Relaxed surfaces of Na3Ca4N9F8 (C2/m)

Miller indices refer to the conventional cell with roughly a = 34.6 Å, b = 3.8 Å, c = 5.5 Å, beta = 103.3°. A slab's termination, or an adsorbate's site, needn't be the most stable one. Unless it was free, the lattice is the bulk crystal's, which may come from another functional.

A (100) slab (4 Ca, 8 F, 9 N and 3 Na atoms), relaxed in r2SCAN with the first 9 atoms held:
24
Lattice="3.7032 0 0 0 5.5784 0 0 0 29.2545" pbc="T T F"
F 0 4.962 12.979
F 0 2.111 13.087
Ca 1.852 0.779 13.252
Ca 0 3.549 14.911
F 1.852 4.956 15.04
F 1.852 2.159 15.068
F 0 2.171 16.923
F 0 4.952 16.951
Ca 1.852 0.781 17.08
N 0 1.65 7.672
N 0 0.491 7.83
Na 1.852 3.285 7.826
N 0 4.903 7.995
N 1.852 3.041 10.282
N 1.852 1.895 10.502
N 1.852 0.742 10.735
Na 0 4.613 10.672
Ca 0 3.548 18.751
F 1.852 2.209 18.927
F 1.852 4.949 18.978
Na 1.852 5.491 21.187
N 0 3.744 21.27
N 0 2.586 21.513
N 0 1.442 21.734
